Relaxed structures from a DFT study of a Si dangling bond (backed by three Si, a centre of the Pb family) near the interface of HfO2/SiO2 on Si(110)

They can include metastable forms and reference structures, such as a clean host or a free molecule. Learned potentials proposed many of the starting structures, and made any amorphous part.

A periodic cell (H3Hf34O130Si122, charge +1), relaxed in r2SCAN:
289
Lattice="10.8885 0 0 0 11.549 0 -0.6497 0.8591 35.8661" pbc="T T T"
Si 2.423 5.827 0.153
Si 2.566 9.843 0.237
Si 6.786 3.938 0.344
Si 8.046 5.974 0.27
Si 1.205 7.886 0.307
Si 6.738 7.948 0.256
Si 7.929 10.012 0.331
Si 6.523 0.354 0.52
Si 8.127 2.026 0.518
Si 2.609 2.111 0.466
Si 1.131 3.916 0.53
Si 1.254 0.203 0.554
Si 3.953 5.934 2.072
Si 5.333 7.879 2.18
Si 3.915 9.773 2.215
Si 5.382 4.041 2.273
Si 9.368 5.949 2.269
Si 10.757 7.886 2.28
Si 9.36 9.822 2.263
Si 5.209 0.177 2.404
Si 9.467 2.069 2.417
Si 3.961 2.152 2.375
Si 10.727 4.026 2.446
Si 10.795 0.14 2.451
Si 2.626 5.954 4.111
Si 6.674 0.153 4.247
Si 6.693 4.041 4.227
Si 8.043 5.963 4.209
Si 1.224 7.859 4.208
Si 6.651 7.86 4.158
Si 2.605 9.761 4.198
Si 8.028 9.775 4.208
Si 1.283 0.153 4.304
Si 2.58 2.125 4.273
Si 8.017 2.088 4.258
Si 1.243 4.056 4.308
Si 5.326 4.03 6.142
Si 3.952 5.944 6.094
Si 9.397 5.953 6.143
Si 5.326 7.851 6.102
Si 3.978 9.775 6.131
Si 9.398 9.776 6.14
Si 5.317 0.163 6.163
Si 10.759 0.16 6.161
Si 3.975 2.103 6.166
Si 9.402 2.096 6.177
Si 10.759 4.033 6.224
Si -0.111 7.859 6.151
Si 6.66 7.849 8.038
Si 1.266 11.708 8.032
Si 2.614 2.094 8.086
Si 8.044 2.1 8.111
Si 1.249 4.013 8.149
Si 6.678 4.02 8.074
Si 2.617 5.928 8.069
Si 8.048 5.938 8.065
Si 1.267 7.865 8.066
Si 2.621 9.786 8.066
Si 8.025 9.77 8.068
Si 6.685 11.715 8.085
Si 9.476 5.941 9.942
Si -0.14 11.692 9.878
Si 3.949 2.107 10.036
Si 9.451 2.083 10.017
Si 5.349 4.006 10.022
Si 3.944 5.901 10.039
Si 5.282 7.849 9.951
Si -0.091 7.872 9.979
Si 3.938 9.786 10.041
Si 9.403 9.775 9.98
Si 5.291 11.714 9.993
Si -0.076 4.003 10.115
Si 6.891 4.003 11.826
Si 8.131 5.974 11.82
Si 6.728 7.848 11.778
Si 1.154 11.703 11.782
Si 2.512 2.062 11.923
Si 1.252 7.82 11.913
Si 8.094 9.764 11.948
Si 6.758 11.728 11.866
Si 8.159 2.051 11.985
Si 2.581 5.899 12.005
Si 2.531 9.799 11.971
Si 1.131 3.991 12.194
Si 5.159 11.809 13.517
Si 5.459 4.064 13.598
Si 3.986 2.27 13.747
Si 5.415 7.922 13.688
Si -0.121 11.726 13.721
Si 4.093 5.94 13.816
Si 9.311 5.98 13.829
Si -0.063 7.78 13.833
Si 4.082 9.799 13.78
Si 9.51 9.703 13.881
Si 9.228 1.914 14.126
Si 10.49 3.98 14.175
O 1.249 0.351 14.68
H 8.307 6.151 14.917
O 6.391 8.32 14.943
O 3.382 2.732 15.222
O 0.885 7.793 15.207
O 5.695 3.98 15.273
O 3.518 5.436 15.306
O 8.719 9.444 15.309
O 8.161 1.549 15.359
O 3.875 9.703 15.411
O 0.278 4.234 15.678
O 6.698 10.92 15.844
Si 4.161 4.035 15.914
Si 7.208 9.338 15.894
O 0.437 10.153 16.35
Si 1.238 11.555 16.251
Si 7.51 0.632 16.563
Si 0.933 8.629 16.586
Si 3.437 9.943 16.937
O 2.687 11.382 16.928
O 0.446 1.144 17.015
Si -0.141 4.526 17.209
O 2.416 8.707 17.229
O 9.394 5.418 17.33
O 7.089 8.712 17.355
O 6.435 1.437 17.49
O 4.076 3.954 17.49
O 8.643 11.595 17.561
O -0.072 8.038 17.668
O 10.381 3.187 18.026
O 1.052 5.28 18.002
O 4.517 9.991 18.133
Si 0.429 1.941 18.404
O 7.011 5.963 18.546
Si 8.595 5.8 18.668
O 1.888 2.32 19.008
Si 6.442 1.829 19.086
O 8.937 7.378 19.115
Hf 6.804 7.979 19.16
Si 10.438 8.04 19.222
O 7.236 3.201 19.293
Hf 3.595 3.749 19.392
Hf 9.042 11.159 19.459
O -0.181 1.024 19.622
Si 1.216 5.589 19.612
O 4.945 2.076 19.748
O 4.735 7.942 19.653
Si 4.199 9.521 19.682
O 7.204 0.64 19.934
O 2.799 5.625 19.865
O 10.336 9.488 19.932
O 7.673 9.644 19.896
O 8.938 5.025 20.05
O 0.542 7.026 19.983
O 2.697 9.839 20.128
O 0.531 4.403 20.461
O 4.984 4.804 20.503
Hf 6.958 4.567 20.713
O 5.199 10.143 20.782
O 6.674 6.744 20.976
Hf 1.574 1.466 21.075
O 2.948 2.975 21.153
Hf 4.457 6.669 21.417
O 8.996 11.321 21.501
Hf 6.891 10.793 21.627
O 3.145 12.049 21.794
Hf 10.054 4.704 21.91
Hf 4.555 2.124 21.992
O 6.364 3.075 22.036
O 9.51 7.465 22.048
O 3.057 7.992 22.012
O 0.687 11.217 21.976
Hf 9.964 9.46 22.206
Hf 2.459 10.016 22.15
O 8.034 5.051 22.508
O 7.774 9.233 22.596
O 5.627 12.037 22.628
O 9.422 2.912 22.671
O 0.987 2.175 22.822
O 3.374 5.597 22.791
Hf 7.705 7.149 22.794
O 0.909 8.798 22.935
O 0.487 5.573 22.979
O 5.582 7.427 23.084
Hf 10.108 0.906 23.226
Hf 1.753 6.998 23.454
O 3.732 2.911 23.724
Hf 7.55 2.94 23.736
O 3.756 10.038 23.762
O 8.198 1.002 23.86
O 9.76 10.515 23.868
O 5.96 4.702 24.427
Hf 3.993 4.857 24.533
Hf 4.857 8.51 24.62
O 6.268 10.143 24.609
Hf 4.951 11.698 24.581
Hf 1.882 2.311 24.744
O 8.319 6.758 24.732
O 6.026 1.901 24.787
O 3.313 7.139 24.825
O 0.158 1.165 25.004
O 3.11 0.786 25.254
O 2.055 4.295 25.265
O 0.667 6.824 25.352
Hf 8.258 10.545 25.4
O 7.944 3.541 25.631
Hf 7.136 5.466 26
O 5.844 7.097 25.985
O 9.715 9.244 25.988
Hf 9.781 7.361 26.109
O 8.847 12.042 26.471
O 3.871 5.428 26.644
O 4.497 9.251 26.599
O 5.264 11.82 26.634
Hf 6.435 2.361 26.733
Hf 1.726 5.69 26.806
O 1.577 2.056 26.879
Hf -0.129 12.072 27.042
O 7.357 9.819 27.053
O 4.387 2.575 27.177
O 8.563 6.157 27.318
Hf 3.239 0.805 27.408
O 6.211 4.296 27.387
O 1.722 10.848 27.372
Hf 4.448 7.348 27.46
O 0.122 4.671 27.56
O 2.436 7.559 27.603
Hf 5.724 10.21 27.919
O -0.132 7.418 27.97
Hf 1.108 9.051 28.258
Hf 4.379 4.186 28.414
O 6.801 1.685 28.522
O -0.448 1.754 28.483
O 2.44 4.562 28.467
O 10.362 10.449 28.46
Hf 1.019 3.047 28.696
O 5.356 8.505 28.937
Hf 9.755 5.68 28.966
O 4.884 6.064 29.027
O 4.286 11.443 29.008
O 2.622 1.84 29.254
O 8.013 11.307 29.622
O 8.244 4.626 29.723
Si 9.473 10.634 29.812
Si 7.298 1.175 29.959
O 0.182 4.348 30.123
O 1.717 8.975 30.073
O 4.672 3.299 30.307
O 9.145 9.17 30.31
Hf 4.097 1.144 30.582
O 8.34 2.193 30.633
O 9.743 6.749 30.636
Hf 5.346 7.214 30.637
O 6.022 0.92 30.912
O -0.503 11.461 30.856
Si 8.167 3.746 31.07
O 7.213 7.509 31.067
Si 8.771 7.894 31.201
O 3.982 8.405 31.364
Si 2.387 8.481 31.48
O 0.417 2.3 31.601
Si 0.048 3.888 31.689
Si 5.184 4.044 31.707
O 4.808 5.59 31.713
O 6.783 3.905 31.879
O 1.803 7.022 31.879
Si -0.23 0.884 32.099
O 9.389 4.082 32.109
O 3.285 11.759 32.106
O 1.112 4.634 32.65
O 9.014 8.335 32.743
O 1.981 9.488 32.669
O 4.431 3.085 32.809
O 9.285 1.109 32.921
Si 2.272 11.012 33.119
O 0.852 11.773 33.088
Si 1.305 6.175 33.151
O -0.157 6.612 33.658
Si 9.602 7.67 34.069
Si 4.374 3.037 34.437
O 2.297 6.383 34.446
Si 8.983 1.139 34.496
O 2.754 10.937 34.682
O 8.161 2.477 34.92
O 2.832 3.045 34.926
O 5.136 4.386 34.949
O 8.447 6.868 34.872
H 5.175 8.778 34.94
O 8.209 11.313 34.898
O 5.056 1.67 35.003
O -0.616 8.819 34.998
O -0.488 1.248 35.23
H -0.477 4.594 35.269

A periodic cell (H3Hf34O130Si122, charge +1), relaxed in HSE06:
289
Lattice="10.8885 0 0 0 11.549 0 -0.6497 0.8591 35.8661" pbc="T T T"
Si 2.422 5.831 0.18
Si 2.571 9.84 0.25
Si 8.049 5.977 0.309
Si 1.2 7.886 0.328
Si 6.744 7.952 0.282
Si 7.929 10.02 0.349
Si 6.794 3.941 0.38
Si 6.528 0.364 0.539
Si 8.137 2.029 0.542
Si 2.616 2.114 0.489
Si 1.263 0.201 0.575
Si 1.138 3.918 0.56
Si 3.955 5.936 2.091
Si 5.335 7.879 2.198
Si 3.919 9.772 2.229
Si 5.381 4.041 2.296
Si 9.374 5.954 2.297
Si 10.755 7.892 2.299
Si 9.362 9.829 2.278
Si 5.211 0.178 2.42
Si 9.476 2.071 2.44
Si 3.963 2.151 2.398
Si 10.803 0.142 2.469
Si 10.73 4.029 2.469
Si 2.627 5.956 4.123
Si 6.696 4.042 4.242
Si 8.042 5.965 4.226
Si 1.227 7.862 4.22
Si 6.653 7.861 4.171
Si 2.608 9.762 4.209
Si 8.028 9.777 4.218
Si 1.287 0.153 4.32
Si 6.676 0.153 4.26
Si 2.579 2.126 4.289
Si 8.018 2.088 4.271
Si 1.246 4.058 4.326
Si 5.325 4.03 6.149
Si 3.954 5.945 6.1
Si 5.326 7.852 6.11
Si 3.981 9.775 6.137
Si 9.398 9.776 6.147
Si 5.318 0.164 6.171
Si 10.757 0.16 6.169
Si 3.977 2.102 6.174
Si 9.403 2.095 6.185
Si 10.758 4.033 6.234
Si 9.398 5.953 6.151
Si -0.111 7.86 6.158
Si 6.66 7.848 8.041
Si 1.268 11.707 8.033
Si 2.613 2.094 8.088
Si 8.043 2.1 8.114
Si 6.678 4.019 8.075
Si 2.616 5.927 8.068
Si 8.045 5.938 8.066
Si 1.27 7.864 8.065
Si 2.62 9.785 8.066
Si 8.024 9.768 8.069
Si 6.686 11.714 8.088
Si 1.251 4.012 8.152
Si 9.479 5.939 9.931
Si 5.278 7.847 9.948
Si -0.139 11.691 9.875
Si 3.945 2.106 10.032
Si 9.455 2.082 10.011
Si 5.343 4.004 10.016
Si 3.941 5.899 10.035
Si -0.09 7.869 9.972
Si 3.936 9.782 10.037
Si 9.409 9.771 9.972
Si 5.285 11.712 9.991
Si -0.077 4.003 10.11
Si 6.891 4.001 11.806
Si 8.127 5.972 11.8
Si 6.728 7.844 11.769
Si 1.154 11.702 11.777
Si 6.772 11.719 11.843
Si 2.508 2.064 11.915
Si 1.251 7.816 11.904
Si 8.098 9.756 11.932
Si 8.155 2.051 11.969
Si 2.578 5.896 11.997
Si 2.525 9.797 11.959
Si 1.127 3.99 12.183
Si 5.157 11.799 13.476
Si 5.466 4.066 13.581
Si 3.994 2.274 13.725
Si 5.417 7.916 13.678
Si -0.132 11.725 13.706
Si 4.098 5.932 13.801
Si 9.304 5.973 13.803
Si -0.075 7.771 13.814
Si 4.079 9.786 13.76
Si 9.505 9.698 13.866
Si 9.218 1.912 14.105
Si 10.48 3.975 14.15
O 1.225 0.367 14.671
H 8.306 6.141 14.896
O 6.378 8.323 14.937
O 3.406 2.724 15.204
O 0.861 7.768 15.191
O 8.166 1.547 15.347
O 5.704 3.98 15.252
O 3.53 5.426 15.288
O 8.703 9.443 15.283
O 3.876 9.715 15.388
O 0.249 4.226 15.658
O 6.697 10.93 15.821
Si 4.176 4.03 15.897
Si 7.199 9.345 15.879
Si 1.227 11.542 16.233
O 0.438 10.135 16.3
Si 7.514 0.632 16.55
Si 0.926 8.616 16.558
Si 3.425 9.932 16.911
O 2.674 11.366 16.906
O 0.437 1.107 17.027
Si -0.165 4.511 17.188
O 2.412 8.692 17.186
O 9.368 5.394 17.32
O 7.08 8.727 17.342
O 6.447 1.438 17.481
O 4.081 3.945 17.471
O 8.639 11.586 17.547
O -0.071 8.05 17.657
O 10.378 3.166 18
O 1.02 5.272 17.981
O 4.493 9.978 18.114
Si 0.428 1.931 18.397
O 7.003 5.971 18.539
Si 8.585 5.796 18.657
O 1.883 2.314 18.998
Si 6.45 1.832 19.075
O 8.934 7.375 19.09
Hf 6.804 7.984 19.143
Si 10.434 8.036 19.207
O 7.232 3.206 19.285
Hf 3.598 3.745 19.373
Hf 9.042 11.156 19.445
O -0.182 1.025 19.619
Si 1.195 5.574 19.587
O 4.955 2.075 19.738
O 4.737 7.949 19.65
Si 4.196 9.525 19.67
O 2.777 5.601 19.826
O 7.216 0.645 19.921
O 10.329 9.479 19.922
O 7.676 9.647 19.883
O 8.923 5.029 20.04
O 0.531 7.014 19.961
O 2.703 9.84 20.133
O 0.509 4.401 20.446
O 4.973 4.813 20.493
Hf 6.946 4.571 20.704
O 5.209 10.156 20.746
O 6.667 6.749 20.968
Hf 1.571 1.458 21.066
O 2.953 2.958 21.129
Hf 4.459 6.679 21.416
O 8.995 11.313 21.487
Hf 6.894 10.794 21.608
O 3.138 12.047 21.801
Hf 10.046 4.706 21.904
Hf 4.553 2.118 21.981
O 6.356 3.082 22.033
O 3.061 7.996 22.016
O 0.683 11.214 21.968
O 9.505 7.474 22.054
Hf 9.96 9.464 22.203
Hf 2.454 10.015 22.152
O 8.027 5.059 22.487
O 7.766 9.237 22.585
O 5.625 12.033 22.624
O 9.418 2.926 22.688
O 0.982 2.167 22.81
O 3.372 5.603 22.78
Hf 7.702 7.15 22.787
O 0.91 8.798 22.928
O 0.483 5.579 22.961
O 5.581 7.42 23.081
Hf 10.104 0.909 23.232
Hf 1.75 6.994 23.445
O 3.73 2.913 23.708
Hf 7.539 2.932 23.737
O 8.194 1.007 23.844
O 3.753 10.033 23.765
O 9.756 10.52 23.863
O 5.954 4.696 24.434
Hf 3.988 4.864 24.524
Hf 4.855 8.504 24.619
O 6.257 10.135 24.617
Hf 4.944 11.692 24.577
Hf 1.884 2.313 24.731
O 8.311 6.733 24.726
O 6.026 1.887 24.798
O 3.313 7.121 24.818
O 0.168 1.171 24.998
O 3.108 0.796 25.248
O 2.067 4.293 25.257
O 0.672 6.81 25.345
Hf 8.252 10.531 25.405
O 7.927 3.534 25.631
Hf 7.127 5.457 26
O 5.839 7.093 25.985
O 9.672 9.204 25.966
Hf 9.78 7.33 26.099
O 8.879 12.022 26.449
O 3.875 5.422 26.647
O 4.486 9.234 26.59
O 5.231 11.811 26.63
Hf 6.426 2.357 26.741
Hf 1.734 5.687 26.802
O 1.582 2.06 26.875
Hf -0.116 12.077 27.041
O 7.342 9.856 27.072
O 4.396 2.568 27.212
O 8.568 6.141 27.308
Hf 3.231 0.81 27.406
O 6.211 4.287 27.397
O 1.716 10.843 27.368
Hf 4.442 7.341 27.459
O 0.129 4.682 27.567
O 2.43 7.549 27.6
Hf 5.693 10.212 27.911
O -0.139 7.424 27.961
Hf 1.105 9.046 28.267
Hf 4.383 4.194 28.427
O 6.835 1.636 28.501
O -0.439 1.765 28.471
O 2.444 4.56 28.463
O -0.51 10.458 28.481
Hf 1.021 3.054 28.694
O 5.329 8.509 28.931
Hf 9.754 5.684 28.97
O 4.887 6.071 29.029
O 4.27 11.441 29.004
O 2.618 1.84 29.257
O 8.248 4.627 29.725
O 8.051 11.303 29.675
Si 9.517 10.657 29.85
Si 7.312 1.165 29.958
O 0.183 4.352 30.127
O 1.734 8.957 30.071
O 4.664 3.303 30.329
O 9.238 9.201 30.391
Hf 4.096 1.145 30.579
O 8.33 2.2 30.636
O 9.718 6.758 30.631
Hf 5.353 7.233 30.635
O 6.02 0.916 30.886
O -0.453 11.505 30.868
O 7.214 7.586 31.035
Si 8.169 3.751 31.07
Si 8.778 7.914 31.218
O 3.984 8.402 31.378
Si 2.392 8.492 31.49
O 0.428 2.328 31.636
Si 0.049 3.908 31.697
Si 5.191 4.055 31.72
O 4.835 5.603 31.708
O 6.787 3.912 31.878
O 1.796 7.049 31.919
Si -0.207 0.909 32.129
O 9.388 4.093 32.106
O 3.305 11.783 32.126
O 1.108 4.661 32.655
O 1.99 9.523 32.655
O 4.445 3.12 32.841
O 8.988 8.297 32.778
O 9.304 1.112 32.947
Si 2.291 11.032 33.132
O 0.879 11.805 33.112
Si 1.304 6.19 33.181
O -0.157 6.61 33.697
Si 9.594 7.658 34.102
Si 8.989 1.137 34.519
Si 4.386 3.059 34.465
O 2.293 6.391 34.475
O 2.758 10.925 34.697
O 8.449 6.861 34.916
O 8.2 11.319 34.913
O 5.067 1.691 35.026
O 8.178 2.478 34.952
O 2.848 3.061 34.959
O 5.148 4.402 34.985
O -0.618 8.811 35.021
H 5.189 8.776 34.961
O -0.489 1.226 35.261
H -0.467 4.597 35.299

A periodic cell (H3Hf34O130Si122, charge +1), relaxed in HSE06:
289
Lattice="10.8885 0 0 0 11.549 0 -0.6497 0.8591 35.8661" pbc="T T T"
Si 2.457 5.818 0.192
Si 8.086 5.966 0.34
Si 1.232 7.873 0.339
Si 6.786 7.944 0.307
Si 2.603 9.829 0.263
Si 6.832 3.931 0.408
Si 7.972 10.013 0.37
Si 2.657 2.102 0.521
Si 1.3 0.192 0.593
Si 6.569 0.357 0.564
Si 8.178 2.021 0.571
Si 1.179 3.904 0.586
Si 3.995 5.921 2.108
Si 5.376 7.865 2.22
Si 3.96 9.758 2.245
Si 5.421 4.026 2.324
Si 9.42 5.939 2.323
Si 10.799 7.879 2.32
Si 9.405 9.817 2.301
Si 4.006 2.134 2.431
Si -0.042 0.129 2.491
Si 5.256 0.162 2.451
Si 9.518 2.057 2.466
Si 10.775 4.014 2.499
Si 2.674 5.939 4.146
Si 1.274 7.846 4.243
Si 6.7 7.843 4.193
Si 2.659 9.745 4.234
Si 8.074 9.76 4.243
Si 1.335 0.135 4.342
Si 6.719 0.135 4.3
Si 2.631 2.106 4.329
Si 8.062 2.07 4.298
Si 6.742 4.024 4.269
Si 8.091 5.947 4.254
Si 1.295 4.038 4.356
Si 4.007 5.922 6.122
Si 5.38 7.83 6.133
Si 4.032 2.079 6.219
Si 9.449 2.073 6.21
Si 5.378 4.008 6.182
Si 9.452 5.93 6.179
Si -0.061 7.84 6.185
Si 4.035 9.754 6.167
Si 9.447 9.757 6.17
Si -0.082 11.688 6.191
Si 5.375 11.69 6.229
Si -0.078 4.007 6.267
Si 2.679 2.063 8.143
Si 8.092 2.071 8.141
Si 6.73 3.995 8.112
Si 2.668 5.899 8.087
Si 8.107 5.91 8.098
Si 1.328 7.84 8.09
Si 6.72 7.822 8.062
Si 8.078 9.748 8.097
Si 2.678 9.764 8.098
Si 1.327 11.683 8.05
Si 1.31 3.978 8.183
Si 6.731 11.687 8.166
Si -0.068 11.665 9.895
Si 9.515 2.047 10.025
Si 9.555 5.9 9.96
Si -0.023 7.841 10.001
Si 5.324 7.824 9.956
Si 9.481 9.742 9.984
Si 4.006 2.065 10.104
Si -0.005 3.958 10.15
Si 5.387 3.975 10.051
Si 3.989 5.875 10.055
Si 3.99 9.763 10.077
Si 5.361 11.679 10.107
Si 6.944 3.971 11.832
Si 8.171 5.944 11.801
Si 6.782 7.816 11.764
Si 1.229 11.694 11.795
Si 1.303 7.807 11.947
Si 8.16 9.729 11.929
Si 2.643 2.006 12.044
Si 8.191 2.011 11.96
Si 2.62 5.869 12.014
Si 2.588 9.785 12.011
Si 6.815 11.666 11.99
Si 1.226 3.929 12.218
Si 5.539 3.961 13.627
Si 5.433 7.843 13.643
Si -0.105 11.74 13.688
Si 4.154 5.831 13.791
Si 9.338 5.962 13.802
Si -0.053 7.768 13.843
Si 4.137 9.736 13.808
Si 4.176 2.082 13.87
Si 9.544 9.715 13.864
Si 5.521 11.598 13.961
Si 9.261 1.945 14.068
Si 10.538 3.981 14.136
O 1.232 0.405 14.676
H 8.343 6.101 14.901
O 6.427 8.294 14.889
O 0.891 7.733 15.218
O 8.164 1.618 15.311
O 3.528 2.646 15.294
O 5.781 3.982 15.308
O 3.567 5.367 15.286
O 8.656 9.601 15.267
O 3.88 9.572 15.442
O 6.561 11.071 15.541
O 0.27 4.231 15.662
Si 7.157 9.384 15.796
Si 4.242 4.004 15.929
Si 1.225 11.536 16.219
O 0.446 10.122 16.256
Si 7.465 0.729 16.476
Si 0.914 8.607 16.565
Si 3.4 9.9 16.932
O 2.681 11.349 16.866
O 0.409 1.059 17.048
Si -0.178 4.521 17.177
O 9.357 5.41 17.307
O 2.365 8.693 17.269
O 6.973 8.915 17.298
O 6.372 1.468 17.421
O 4.113 3.974 17.507
O 8.5 11.547 17.461
O -0.139 8.073 17.628
O 10.349 3.166 17.969
O 1.004 5.278 17.979
O 4.46 10.004 18.14
Si 0.385 1.928 18.388
O 6.957 6.044 18.432
Si 8.53 5.829 18.612
Si 6.377 1.856 19.034
O 1.834 2.316 18.998
O 8.868 7.413 19.05
Hf 6.737 8.02 19.08
O 7.157 3.232 19.236
Si 10.372 8.065 19.178
Hf 3.535 3.769 19.371
Hf 8.964 11.176 19.398
O -0.256 1.037 19.603
Si 1.15 5.608 19.58
O 4.686 7.966 19.638
O 4.892 2.084 19.716
Si 4.144 9.541 19.685
O 2.729 5.635 19.845
O 7.61 9.667 19.848
O 7.153 0.666 19.864
O 0.471 7.046 19.933
O 10.265 9.508 19.888
O 8.848 5.06 20
O 2.651 9.859 20.141
O 0.45 4.434 20.427
O 4.924 4.823 20.486
Hf 6.894 4.577 20.685
O 5.154 10.16 20.769
O 6.623 6.765 20.918
Hf 1.528 1.462 21.062
O 2.905 2.967 21.128
Hf 4.416 6.692 21.4
O 8.938 11.326 21.438
Hf 6.852 10.807 21.592
O 3.096 12.058 21.803
Hf 9.995 4.748 21.884
Hf 4.51 2.129 21.971
O 6.321 3.087 22.008
O 9.463 7.482 22.019
O 3.024 8.012 22.012
O 0.635 11.225 21.957
Hf 9.918 9.481 22.17
Hf 2.414 10.026 22.16
O 7.972 5.077 22.462
O 7.726 9.247 22.546
O 5.593 12.049 22.613
O 9.388 2.96 22.671
O 0.948 2.173 22.806
O 3.337 5.616 22.773
Hf 7.657 7.165 22.754
O 0.443 5.598 22.944
O 0.864 8.807 22.916
O 5.547 7.431 23.06
Hf 10.069 0.929 23.227
Hf 1.717 7.005 23.438
O 3.7 2.924 23.699
Hf 7.503 2.955 23.719
O 8.163 1.037 23.824
O 3.722 10.042 23.766
O 9.7 10.534 23.829
O 5.927 4.705 24.417
Hf 3.96 4.878 24.516
Hf 4.827 8.511 24.611
O 6.235 10.142 24.601
Hf 4.924 11.703 24.571
Hf 1.858 2.319 24.727
O 8.282 6.756 24.699
O 5.998 1.902 24.789
O 3.287 7.129 24.808
O 0.142 1.172 24.989
O 3.089 0.807 25.242
O 2.041 4.3 25.25
O 0.649 6.814 25.335
Hf 8.227 10.533 25.404
O 7.905 3.55 25.613
O 9.663 9.221 25.948
Hf 7.106 5.469 25.983
O 5.813 7.099 25.97
Hf 9.758 7.344 26.081
O 8.858 12.027 26.439
O 3.852 5.427 26.639
O 4.465 9.237 26.584
O 5.218 11.815 26.622
Hf 6.409 2.371 26.731
Hf 1.712 5.69 26.8
O 1.559 2.061 26.869
Hf -0.136 12.076 27.038
O 7.322 9.848 27.062
O 4.381 2.572 27.212
O 8.551 6.15 27.288
Hf 3.214 0.816 27.402
O 6.188 4.302 27.381
O 1.698 10.847 27.365
Hf 4.423 7.342 27.455
O 0.111 4.683 27.563
O 2.413 7.551 27.596
O -0.157 7.431 27.942
Hf 5.674 10.211 27.905
Hf 1.089 9.049 28.267
Hf 4.366 4.197 28.43
O 6.833 1.665 28.493
O -0.457 1.765 28.465
O 2.428 4.558 28.455
O 10.362 10.455 28.482
Hf 1.003 3.055 28.697
O 5.321 8.507 28.923
Hf 9.737 5.692 28.959
O 4.869 6.073 29.026
O 4.257 11.443 28.995
O 2.605 1.842 29.249
O 8.239 4.63 29.716
O 8.044 11.317 29.654
Si 7.308 1.178 29.946
Si 9.504 10.665 29.854
O 0.174 4.368 30.119
O 1.717 8.95 30.07
O 4.646 3.307 30.337
O 9.211 9.219 30.413
Hf 4.089 1.147 30.574
O 8.325 2.205 30.636
O 9.704 6.773 30.613
Hf 5.344 7.232 30.636
O 6.013 0.922 30.868
O -0.464 11.514 30.866
O 7.203 7.589 31.049
Si 8.165 3.757 31.066
Si 8.768 7.919 31.23
O 3.976 8.408 31.365
Si 2.384 8.492 31.49
O 0.423 2.336 31.61
Si 0.047 3.918 31.689
Si 5.185 4.058 31.729
O 4.825 5.605 31.708
O 6.783 3.922 31.869
O 1.799 7.048 31.925
Si -0.202 0.918 32.125
O 9.387 4.104 32.097
O 3.318 11.778 32.122
O 1.117 4.656 32.645
O 1.987 9.528 32.65
O 8.996 8.28 32.791
O 4.463 3.122 32.863
O 9.323 1.125 32.961
Si 2.299 11.033 33.132
O 0.897 11.82 33.096
Si 1.316 6.181 33.188
O -0.146 6.593 33.7
Si 9.613 7.646 34.116
Si 9.027 1.136 34.54
Si 4.424 3.054 34.49
O 2.309 6.376 34.478
O 2.767 10.922 34.694
O 8.474 6.849 34.936
O 8.241 11.316 34.932
O 5.107 1.686 35.048
O 8.221 2.476 34.979
O 2.888 3.056 34.99
O 5.191 4.395 35.005
O -0.586 8.796 35.028
H 5.236 8.763 34.983
O -0.442 1.217 35.268
H -0.425 4.58 35.324
